Relaxed surfaces of V3Mg2Mo6N12 (P-31m)

Miller indices refer to the conventional cell with roughly a = 5.0 Å, c = 10.3 Å. A slab's termination, or an adsorbate's site, needn't be the most stable one. Unless it was free, the lattice is the bulk crystal's, which may come from another functional.

A (0001) slab (4 Mg, 12 Mo, 24 N and 6 V atoms), relaxed in PBEsol with the first 18 atoms held:
46
Lattice="4.9385 0 0 0 8.5673 0 0 0 25.1557" pbc="T T F"
N 1.617 0 11.296
N 4.076 1.433 11.296
N 1.607 2.851 11.296
N 4.086 4.284 11.296
N 1.607 5.716 11.296
N 4.076 7.134 11.296
V 4.871 0 12.578
V 2.402 1.427 12.578
V 4.871 2.857 12.578
V 2.402 4.284 12.578
V 4.871 5.71 12.578
V 2.402 7.14 12.578
N 3.187 0 13.86
N 0.727 1.433 13.859
N 3.197 2.851 13.859
N 0.717 4.284 13.86
N 3.197 5.716 13.859
N 0.727 7.134 13.859
Mg 2.433 1.428 7.552
Mg 4.902 5.712 7.552
N 1.613 0.005 8.715
N 4.075 1.428 8.715
N 1.613 2.851 8.716
N 4.082 4.288 8.715
N 1.606 5.712 8.715
N 4.082 7.134 8.716
Mo 0.774 1.427 9.951
Mo 3.263 2.868 9.952
Mo 0.795 4.273 9.951
Mo 3.243 5.711 9.951
Mo 0.793 7.151 9.952
Mo 3.264 8.556 9.951
Mo 1.539 0.011 15.205
Mo 4.01 1.416 15.204
Mo 1.561 2.857 15.204
Mo 4.009 4.295 15.205
Mo 1.541 5.7 15.204
Mo 4.03 7.14 15.204
N 0.722 1.433 16.44
N 3.198 2.855 16.441
N 0.721 4.279 16.44
N 3.191 5.717 16.44
N 0.729 7.139 16.441
N 3.19 8.563 16.44
Mg 4.84 2.856 17.604
Mg 2.371 7.139 17.604

A (0001) slab (4 Mg, 12 Mo, 24 N and 6 V atoms), relaxed in PBEsol with the first 24 atoms held:
46
Lattice="4.9385 0 0 0 8.5673 0 0 0 23.7375" pbc="T T F"
N 1.617 0 9.878
N 4.076 1.433 9.878
N 1.607 2.851 9.878
N 4.086 4.284 9.878
N 1.607 5.716 9.878
N 4.076 7.134 9.878
V 4.871 0 11.16
V 2.402 1.427 11.16
V 4.871 2.857 11.16
V 2.402 4.284 11.16
V 4.871 5.71 11.16
V 2.402 7.14 11.16
N 3.187 0 12.442
N 0.727 1.433 12.441
N 3.197 2.851 12.441
N 0.717 4.284 12.442
N 3.197 5.716 12.441
N 0.727 7.134 12.441
Mo 1.535 0 13.781
Mo 4.021 1.419 13.781
Mo 1.551 2.865 13.781
Mo 4.004 4.284 13.781
Mo 1.551 5.702 13.781
Mo 4.021 7.149 13.781
N 1.614 0 7.373
N 4.082 1.429 7.373
N 1.613 2.855 7.373
N 4.083 4.284 7.373
N 1.613 5.713 7.373
N 4.082 7.138 7.373
Mo 3.259 0 8.486
Mo 0.788 1.427 8.486
Mo 3.257 2.857 8.486
Mo 0.79 4.284 8.486
Mo 3.257 5.71 8.486
Mo 0.788 7.141 8.486
N 3.174 0 15.045
N 0.73 1.443 15.046
N 3.199 2.84 15.046
N 0.705 4.284 15.045
N 3.199 5.727 15.046
N 0.73 7.124 15.046
Mg 2.369 1.427 16.356
Mg 4.838 2.857 16.356
Mg 4.838 5.71 16.356
Mg 2.369 7.141 16.356

A (10-12) slab (8 Mg, 24 Mo, 48 N and 12 V atoms, net moment 0.4 μB), relaxed in PBEsol with the first 35 atoms held:
92
Lattice="4.9385 0 0 0.0675 13.6104 0 0 0 27.6577" pbc="T T F"
N 3.254 4.397 11.426
N 4.177 11.096 11.511
V 2.469 6.291 11.727
Mg 4.972 13.096 11.727
N 0.803 1.471 11.925
N 1.674 8.183 12.027
Mo 1.602 3.356 12.268
Mo 0.867 10.126 12.297
N 0.795 5.299 12.539
N 1.666 12.011 12.64
Mg 2.436 0.386 12.838
V 4.939 7.191 12.838
N 3.231 2.386 13.054
N 4.154 9.085 13.14
Mo 4.088 4.249 13.371
Mo 3.32 11.019 13.4
N 3.264 6.192 13.64
N 4.135 12.878 13.711
V 2.469 8.089 13.947
N 0.803 3.301 14.183
N 1.674 9.987 14.254
Mo 1.619 5.16 14.494
Mo 0.85 11.929 14.523
N 1.64 0.182 14.84
N 0.785 7.093 14.754
Mg 2.436 2.182 15.056
V 4.939 8.987 15.056
N 3.273 4.168 15.254
N 4.144 10.879 15.356
Mo 4.071 6.052 15.597
Mo 3.336 12.822 15.626
N 3.264 7.995 15.867
N 4.068 1.097 15.969
Mg 4.905 3.082 16.167
V 2.469 9.887 16.167
N 1.583 4.394 7.474
N 1.049 11.479 7.486
V 2.118 2.646 7.585
N 0.737 1.496 8.012
Mo 1.699 13.03 8.014
Mo 0.897 6.164 8.166
N 1.699 8.036 8.156
Mg 2.389 10.092 8.278
V 0.062 3.538 8.559
N 4.07 5.338 8.593
N 3.385 12.469 8.575
Mo 4.058 0.65 8.97
N 3.239 2.584 9.119
Mo 3.334 7.28 9.153
N 4.106 9.214 9.229
V 2.535 4.48 9.348
Mg 4.906 11.248 9.46
N 0.826 13.221 9.774
Mo 1.607 1.525 10.022
N 1.622 6.214 9.955
Mo 0.826 8.263 10.086
N 0.75 3.517 10.32
N 1.645 10.135 10.33
V 4.756 5.405 10.587
N 3.291 0.623 10.862
N 4.153 7.306 10.999
Mo 4.076 2.468 11.174
Mo 3.308 9.244 11.18
N 0.772 5.089 16.403
N 1.706 11.802 16.485
Mo 0.782 0.109 16.709
Mo 1.638 6.935 16.715
N 0.784 8.874 16.885
N 1.573 1.96 17.019
V 0.212 10.764 17.324
N 3.307 6.041 17.562
N 4.159 12.687 17.606
Mo 4.127 7.909 17.8
Mo 3.233 1.003 17.861
N 3.344 9.968 17.915
N 4.11 2.942 18.093
Mg 0.081 4.921 18.446
V 2.348 11.735 18.517
N 1.567 0.001 18.674
N 0.857 6.962 18.669
Mo 1.629 8.908 18.718
Mo 0.804 1.912 18.894
N 0.925 10.866 19.307
N 1.575 3.627 19.394
V 4.75 12.883 19.423
Mg 2.607 6.102 19.629
N 3.29 8.155 19.733
Mo 4.106 10.001 19.682
N 4.093 1.05 19.807
Mo 3.323 3.109 19.875
N 3.481 11.836 20.167
N 3.956 4.682 20.366

A (11-24) slab (12 Mg, 36 Mo, 72 N and 18 V atoms), relaxed in PBEsol with the first 52 atoms held:
138
Lattice="8.5673 0 0 0 14.4247 0 0 0 24.8477" pbc="T T F"
Mo 0 0.347 10.316
Mo 2.865 0.336 10.304
Mo 5.702 0.336 10.304
Mo 4.284 8.049 10.911
Mo 1.419 8.06 10.923
Mo 7.149 8.06 10.923
N 0 6.512 11.222
N 2.851 6.518 11.23
N 5.716 6.518 11.23
N 1.453 10.1 11.286
N 4.284 10.072 11.256
N 7.114 10.1 11.286
V 1.427 5.038 11.519
V 4.284 5.038 11.519
V 7.14 5.038 11.519
Mg 1.427 12.25 11.519
Mg 7.14 12.25 11.519
N 4.284 0.004 11.781
N 0 3.564 11.815
N 2.851 3.558 11.807
N 5.716 3.558 11.807
N 1.453 14.4 11.751
N 7.114 14.4 11.751
Mo 1.419 2.015 12.114
Mo 4.284 2.026 12.127
Mo 7.149 2.015 12.114
Mo 0 9.728 12.721
Mo 2.865 9.739 12.734
Mo 5.702 9.739 12.734
N 1.433 8.197 13.04
N 4.284 8.191 13.033
N 7.134 8.197 13.04
N 0 11.751 13.066
N 2.831 11.78 13.097
N 5.737 11.78 13.097
V 0 6.717 13.329
V 2.857 6.717 13.329
V 5.71 6.717 13.329
Mg 2.857 13.929 13.329
Mg 5.711 13.929 13.329
N 0 1.683 13.592
N 2.831 1.654 13.561
N 5.737 1.654 13.561
N 1.433 5.237 13.618
N 4.284 5.243 13.625
N 7.134 5.237 13.618
Mo 0 3.706 13.937
Mo 2.865 3.695 13.924
Mo 5.702 3.695 13.924
Mo 1.419 11.419 14.544
Mo 4.284 11.408 14.531
Mo 7.149 11.419 14.544
N 2.848 2.801 7.449
N 5.719 2.801 7.449
N 0 2.822 7.461
Mo 1.424 4.35 7.643
Mo 7.143 4.35 7.643
Mo 4.284 4.313 7.659
N 4.284 6.324 7.675
N 1.43 6.498 7.675
N 7.137 6.498 7.675
V 1.424 1.491 8.011
V 4.284 1.478 8.014
V 7.143 1.491 8.011
Mg 1.519 8.798 7.961
Mg 7.048 8.798 7.961
N 1.485 11.139 7.992
N 7.082 11.139 7.992
N 0 0.072 8.1
N 2.845 0.075 8.113
N 5.722 0.075 8.113
N 4.284 11.206 8.153
Mo 1.4 12.83 8.506
Mo 7.168 12.83 8.506
Mo 4.284 12.899 8.564
Mo 0 6.286 9.139
Mo 2.864 6.303 9.122
Mo 5.703 6.303 9.122
N 0 8.348 9.368
N 2.85 8.393 9.443
N 5.718 8.393 9.443
V 0 3.27 9.563
V 2.833 3.256 9.556
V 5.734 3.256 9.556
N 4.284 4.713 9.575
N 1.442 4.765 9.551
N 7.126 4.765 9.551
Mg 2.861 10.573 9.698
Mg 5.706 10.573 9.698
N 1.43 1.842 9.927
N 7.137 1.842 9.927
N 4.284 1.854 9.935
N 0 12.719 10.004
N 2.817 12.712 9.989
N 5.751 12.712 9.989
N 4.284 13.461 14.844
N 0 9.9 14.913
N 2.853 9.913 14.921
N 5.714 9.913 14.921
N 1.467 13.467 14.859
N 7.1 13.467 14.859
Mg 1.423 1.182 15.15
Mg 7.145 1.182 15.15
N 0 7.042 15.272
N 2.842 6.989 15.297
N 5.725 6.989 15.297
V 1.45 8.499 15.292
V 4.284 8.485 15.284
V 7.117 8.499 15.292
N 1.434 3.361 15.404
N 7.133 3.361 15.404
N 4.284 3.407 15.479
Mo 1.419 5.452 15.725
Mo 4.284 5.469 15.709
Mo 7.148 5.452 15.725
Mo 0 13.281 16.284
Mo 2.884 13.349 16.341
Mo 5.683 13.349 16.341
N 0 0.549 16.695
N 1.439 11.679 16.735
N 4.284 11.683 16.748
N 7.129 11.679 16.735
V 0 10.276 16.834
V 2.859 10.263 16.837
V 5.708 10.263 16.837
N 2.798 0.615 16.856
N 5.769 0.615 16.856
Mg 2.764 2.957 16.887
Mg 5.803 2.957 16.887
N 2.854 5.257 17.173
N 5.713 5.257 17.173
N 0 5.431 17.172
Mo 0 7.441 17.189
Mo 2.859 7.405 17.205
Mo 5.708 7.405 17.205
N 4.284 8.933 17.387
N 1.435 8.954 17.399
N 7.132 8.954 17.399

A (11-22) slab (12 Mg, 36 Mo, 72 N and 18 V atoms), relaxed in PBEsol with the first 52 atoms held:
138
Lattice="8.5673 0 0 0 11.6435 0 0 0 28.4254" pbc="T T F"
N 2.831 8.826 11.738
N 5.737 8.826 11.738
N 0 8.843 11.776
N 1.453 5.917 12.202
N 4.284 5.899 12.164
N 7.114 5.917 12.202
Mo 0 10.658 12.733
Mo 2.865 10.652 12.717
Mo 5.702 10.652 12.717
N 1.433 0.57 12.905
N 4.284 0.573 12.915
N 7.134 0.57 12.905
V 0 2.066 13.091
V 2.857 2.066 13.091
V 5.71 2.066 13.091
Mg 1.427 7.888 13.091
Mg 7.14 7.888 13.091
N 1.433 3.563 13.277
N 4.284 3.559 13.268
N 7.134 3.563 13.277
Mo 0 5.117 13.45
Mo 2.865 5.124 13.465
Mo 5.702 5.124 13.465
N 1.453 9.859 13.981
N 4.284 9.876 14.018
N 7.114 9.859 13.981
N 0 6.932 14.407
N 2.831 6.95 14.445
N 5.737 6.95 14.445
Mo 1.419 0.041 14.96
Mo 4.284 0.048 14.975
Mo 7.149 0.041 14.96
N 2.851 1.603 15.148
N 5.716 1.603 15.148
N 0 1.606 15.158
V 1.427 3.099 15.334
V 4.284 3.099 15.334
V 7.14 3.099 15.334
Mg 2.857 8.921 15.334
Mg 5.711 8.921 15.334
N 0 4.592 15.511
N 2.851 4.596 15.52
N 5.716 4.596 15.52
Mo 1.419 6.157 15.708
Mo 4.284 6.15 15.693
Mo 7.149 6.157 15.708
N 2.831 10.892 16.223
N 5.737 10.892 16.223
N 0 10.909 16.261
N 4.284 7.965 16.65
N 1.453 7.983 16.688
N 7.114 7.983 16.688
N 0 6.973 7.304
N 1.513 3.812 7.837
N 7.054 3.812 7.837
Mo 0 8.498 8.214
Mo 2.915 8.793 8.291
Mo 5.653 8.793 8.291
N 1.406 10.184 8.364
N 7.162 10.184 8.364
Mg 1.403 5.773 8.55
Mg 7.164 5.773 8.55
N 4.284 10.264 8.468
N 4.284 1.506 8.6
N 1.374 1.383 8.667
N 7.193 1.383 8.667
V 2.874 0.086 8.783
V 5.694 0.086 8.783
V 0 11.57 8.764
Mo 0 2.992 8.853
Mo 2.751 2.962 8.992
Mo 5.816 2.962 8.992
N 1.514 7.816 9.443
N 4.284 7.847 9.449
N 7.054 7.816 9.443
N 0 4.816 9.892
N 2.847 4.835 9.925
N 5.72 4.835 9.925
Mo 1.406 9.62 10.488
Mo 4.284 9.626 10.526
Mo 7.161 9.62 10.488
V 1.512 0.998 10.65
V 4.284 0.973 10.683
V 7.056 0.998 10.65
N 0 11.186 10.679
N 2.859 11.159 10.686
N 5.709 11.159 10.686
Mg 2.844 6.842 10.844
Mg 5.723 6.842 10.844
N 0 2.46 11.004
N 2.848 2.48 11.065
N 5.719 2.48 11.065
Mo 4.284 4.05 11.196
Mo 1.418 4.067 11.209
Mo 7.149 4.067 11.209
Mo 0 1.115 17.23
Mo 2.865 1.098 17.216
Mo 5.702 1.098 17.216
N 1.435 2.685 17.36
N 4.284 2.705 17.421
N 7.132 2.685 17.36
Mg 1.44 9.966 17.582
Mg 7.128 9.966 17.582
V 0 4.192 17.743
N 1.425 5.65 17.739
N 4.284 5.623 17.747
N 7.142 5.65 17.739
V 2.772 4.167 17.775
V 5.796 4.167 17.775
Mo 0 7.183 17.9
Mo 2.877 7.188 17.937
Mo 5.69 7.188 17.937
N 1.437 0.33 18.501
N 4.284 0.35 18.533
N 7.131 0.33 18.501
N 0 8.962 18.976
N 2.77 8.992 18.982
N 5.798 8.992 18.982
Mo 1.532 2.203 19.433
Mo 7.035 2.203 19.433
Mo 4.284 2.173 19.572
V 1.41 5.079 19.642
V 7.157 5.079 19.642
V 4.284 5.24 19.661
N 0 3.659 19.826
N 2.91 3.783 19.758
N 5.658 3.783 19.758
Mg 2.881 11.036 19.876
Mg 5.687 11.036 19.876
N 0 6.545 19.958
N 2.878 6.625 20.062
N 5.689 6.625 20.062
Mo 1.369 8.016 20.134
Mo 7.198 8.016 20.134
Mo 4.284 8.311 20.212
N 2.771 1.353 20.589
N 5.797 1.353 20.589
N 4.284 9.836 21.122

A (11-20) slab (12 Mg, 36 Mo, 72 N and 18 V atoms), relaxed in PBEsol with the first 64 atoms held:
138
Lattice="8.5673 0 0 0 10.5759 0 0 0 30.1972" pbc="T T F"
N 0 1.23 12.188
N 2.851 1.229 12.198
N 5.716 1.229 12.198
N 0 3.817 12.181
N 2.831 3.817 12.223
N 5.737 3.817 12.223
Mo 0 7.902 12.245
Mo 2.865 7.902 12.228
Mo 5.702 7.902 12.228
Mo 1.419 2.563 13.03
Mo 4.284 2.564 13.014
Mo 7.149 2.563 13.03
N 1.453 6.648 13.036
N 7.114 6.648 13.036
N 4.284 6.648 13.078
N 1.433 9.236 13.061
N 4.284 9.236 13.071
N 7.134 9.236 13.061
Mg 2.857 5.225 13.864
Mg 5.711 5.225 13.864
V 0 10.513 13.864
V 2.857 10.513 13.864
V 5.71 10.513 13.864
N 1.433 1.213 14.667
N 4.284 1.214 14.657
N 7.134 1.213 14.667
N 1.453 3.801 14.692
N 4.284 3.802 14.65
N 7.114 3.801 14.692
Mo 1.419 7.887 14.698
Mo 4.284 7.886 14.714
Mo 7.149 7.887 14.698
Mo 0 2.548 15.483
Mo 2.865 2.547 15.5
Mo 5.702 2.547 15.5
N 0 6.633 15.547
N 2.831 6.633 15.505
N 5.737 6.633 15.505
N 0 9.22 15.54
N 2.851 9.221 15.53
N 5.716 9.221 15.53
Mg 1.427 5.209 16.333
Mg 7.14 5.209 16.333
V 1.427 10.497 16.333
V 4.284 10.497 16.333
V 7.14 10.497 16.333
N 0 1.198 17.126
N 2.851 1.198 17.136
N 5.716 1.198 17.136
N 0 3.786 17.119
N 2.831 3.786 17.161
N 5.737 3.786 17.161
Mo 0 7.87 17.184
Mo 2.865 7.871 17.167
Mo 5.702 7.871 17.167
Mo 1.419 2.532 17.969
Mo 4.284 2.532 17.952
Mo 7.149 2.532 17.969
N 1.453 6.617 17.975
N 4.284 6.617 18.016
N 7.114 6.617 17.975
N 1.433 9.205 17.999
N 4.284 9.204 18.009
N 7.134 9.205 17.999
Mo 0 8.158 7.435
Mo 2.851 8.2 7.427
Mo 5.717 8.2 7.427
N 4.284 6.832 8.032
N 1.465 6.897 8.035
N 7.102 6.897 8.035
N 1.421 9.48 8.124
N 7.146 9.48 8.124
N 4.284 9.422 8.216
Mg 2.773 5.338 8.93
Mg 5.794 5.338 8.93
V 0 0.022 9.168
V 2.828 0.01 9.173
V 5.739 0.01 9.173
N 4.284 3.885 9.637
N 1.436 1.329 9.686
N 4.284 1.278 9.718
N 7.132 1.329 9.686
N 1.47 3.919 9.775
N 7.098 3.919 9.775
Mo 4.284 7.941 9.794
Mo 1.409 7.97 9.792
Mo 7.158 7.97 9.792
Mo 0 2.694 10.443
Mo 2.871 2.688 10.476
Mo 5.697 2.688 10.476
N 0 6.691 10.597
N 2.825 6.694 10.555
N 5.742 6.694 10.555
N 0 9.279 10.647
N 2.855 9.253 10.623
N 5.713 9.253 10.623
V 1.444 0.029 11.225
V 7.123 0.029 11.225
V 4.284 0.009 11.256
Mg 1.427 5.263 11.419
Mg 7.14 5.263 11.419
Mg 2.857 5.171 18.778
Mg 5.711 5.171 18.778
V 0 10.425 18.942
V 2.839 10.405 18.972
V 5.728 10.405 18.972
N 4.284 1.155 19.55
N 1.429 1.182 19.574
N 7.138 1.182 19.574
N 1.459 3.74 19.642
N 4.284 3.743 19.6
N 7.109 3.74 19.642
Mo 1.413 7.747 19.721
Mo 7.154 7.747 19.721
Mo 4.284 7.74 19.754
Mo 0 2.494 20.403
Mo 2.874 2.464 20.405
Mo 5.693 2.464 20.405
N 2.814 6.515 20.422
N 5.753 6.515 20.422
N 2.848 9.105 20.511
N 5.719 9.105 20.511
N 0 9.156 20.48
N 0 6.55 20.56
V 1.456 10.424 21.024
V 4.284 10.413 21.029
V 7.111 10.424 21.024
Mg 1.511 5.096 21.268
Mg 7.057 5.096 21.268
N 0 1.013 21.981
N 2.863 0.954 22.074
N 5.704 0.954 22.074
N 2.818 3.537 22.162
N 5.749 3.537 22.162
N 0 3.602 22.165
Mo 1.433 2.234 22.77
Mo 7.134 2.234 22.77
Mo 4.284 2.277 22.762

A (2-1-12) slab (12 Mg, 36 Mo, 72 N and 18 V atoms), relaxed in PBEsol with the first 52 atoms held:
138
Lattice="8.5673 0 0 0 11.7006 0 0 0 28.2728" pbc="T T F"
N 1.433 4.544 11.754
N 4.284 4.539 11.762
N 7.134 4.544 11.754
N 0 7.241 12.047
N 2.851 7.237 12.055
N 5.716 7.237 12.055
Mo 1.419 2.629 12.668
Mo 4.284 2.622 12.683
Mo 7.149 2.629 12.668
N 0 1.134 12.908
N 2.831 1.151 12.871
N 5.737 1.151 12.871
V 0 5.362 13.02
V 2.857 5.362 13.02
V 5.71 5.362 13.02
Mg 1.427 11.212 13.02
Mg 7.14 11.212 13.02
N 0 9.59 13.133
N 2.831 9.572 13.17
N 5.737 9.572 13.17
Mo 1.419 8.095 13.373
Mo 4.284 8.102 13.358
Mo 7.149 8.095 13.373
N 0 3.482 13.994
N 2.851 3.487 13.986
N 5.716 3.487 13.986
N 1.433 6.18 14.287
N 4.284 6.185 14.279
N 7.134 6.18 14.287
Mo 0 1.565 14.915
Mo 2.865 1.573 14.9
Mo 5.702 1.573 14.9
N 1.453 0.095 15.103
N 4.284 0.077 15.14
N 7.114 0.095 15.103
V 1.427 4.305 15.252
V 4.284 4.305 15.252
V 7.14 4.305 15.252
Mg 2.857 10.156 15.252
Mg 5.711 10.156 15.252
N 1.453 8.516 15.402
N 4.284 8.534 15.364
N 7.114 8.516 15.402
Mo 0 7.046 15.59
Mo 2.865 7.038 15.605
Mo 5.702 7.038 15.605
N 1.433 2.431 16.217
N 4.284 2.426 16.226
N 7.134 2.431 16.217
N 0 5.128 16.51
N 2.851 5.124 16.519
N 5.716 5.124 16.519
N 1.423 6.835 7.477
N 4.284 6.8 7.465
N 7.144 6.835 7.477
N 0 3.373 8.341
N 2.822 3.46 8.347
N 5.745 3.46 8.347
Mo 4.284 4.85 8.317
Mo 1.416 4.904 8.356
Mo 7.151 4.904 8.356
Mg 1.522 1.637 8.497
Mg 7.045 1.637 8.497
V 0 7.351 8.49
V 2.864 7.351 8.465
V 5.703 7.351 8.465
N 0 11.609 8.473
N 2.813 11.603 8.639
N 5.754 11.603 8.639
Mo 1.404 10.278 8.985
Mo 4.284 10.292 8.953
Mo 7.163 10.278 8.985
N 0 5.711 9.618
N 2.881 5.74 9.593
N 5.686 5.74 9.593
N 1.428 8.316 9.777
N 4.284 8.327 9.754
N 7.139 8.316 9.777
Mo 0 3.664 10.432
Mo 2.869 3.695 10.433
Mo 5.698 3.695 10.433
N 1.46 2.211 10.598
N 7.107 2.211 10.598
N 4.284 2.194 10.653
Mg 2.855 0.57 10.798
Mg 5.712 0.57 10.798
V 1.432 6.369 10.938
V 7.135 6.369 10.938
N 1.449 10.623 10.926
N 4.284 10.643 10.889
N 7.119 10.623 10.926
V 4.284 6.363 10.976
Mo 0 9.124 11.118
Mo 2.867 9.119 11.123
Mo 5.7 9.119 11.123
Mo 1.417 0.548 17.149
Mo 7.151 0.548 17.149
Mo 4.284 0.543 17.154
V 0 3.304 17.297
V 2.851 3.298 17.335
V 5.716 3.298 17.335
N 2.835 10.745 17.347
N 5.732 10.745 17.347
N 0 10.725 17.384
Mg 1.428 9.098 17.475
Mg 7.139 9.098 17.475
N 0 7.474 17.62
N 2.823 7.456 17.675
N 5.744 7.456 17.675
Mo 1.414 5.972 17.84
Mo 4.284 6.003 17.84
Mo 7.153 5.972 17.84
N 0 1.34 18.519
N 2.855 1.351 18.495
N 5.712 1.351 18.495
N 1.402 3.927 18.68
N 7.165 3.927 18.68
N 4.284 3.956 18.655
Mo 0 11.076 19.32
Mo 2.88 11.09 19.288
Mo 5.688 11.09 19.288
N 1.471 9.765 19.633
N 7.096 9.765 19.633
V 1.419 2.317 19.808
V 4.284 2.316 19.783
V 7.148 2.317 19.808
Mg 2.762 8.03 19.776
Mg 5.806 8.03 19.776
N 4.284 9.759 19.8
Mo 2.867 4.763 19.917
Mo 5.7 4.763 19.917
N 1.462 6.208 19.925
N 7.106 6.208 19.925
N 4.284 6.294 19.932
Mo 0 4.817 19.956
N 2.86 2.832 20.796
N 5.707 2.832 20.796
N 0 2.868 20.808
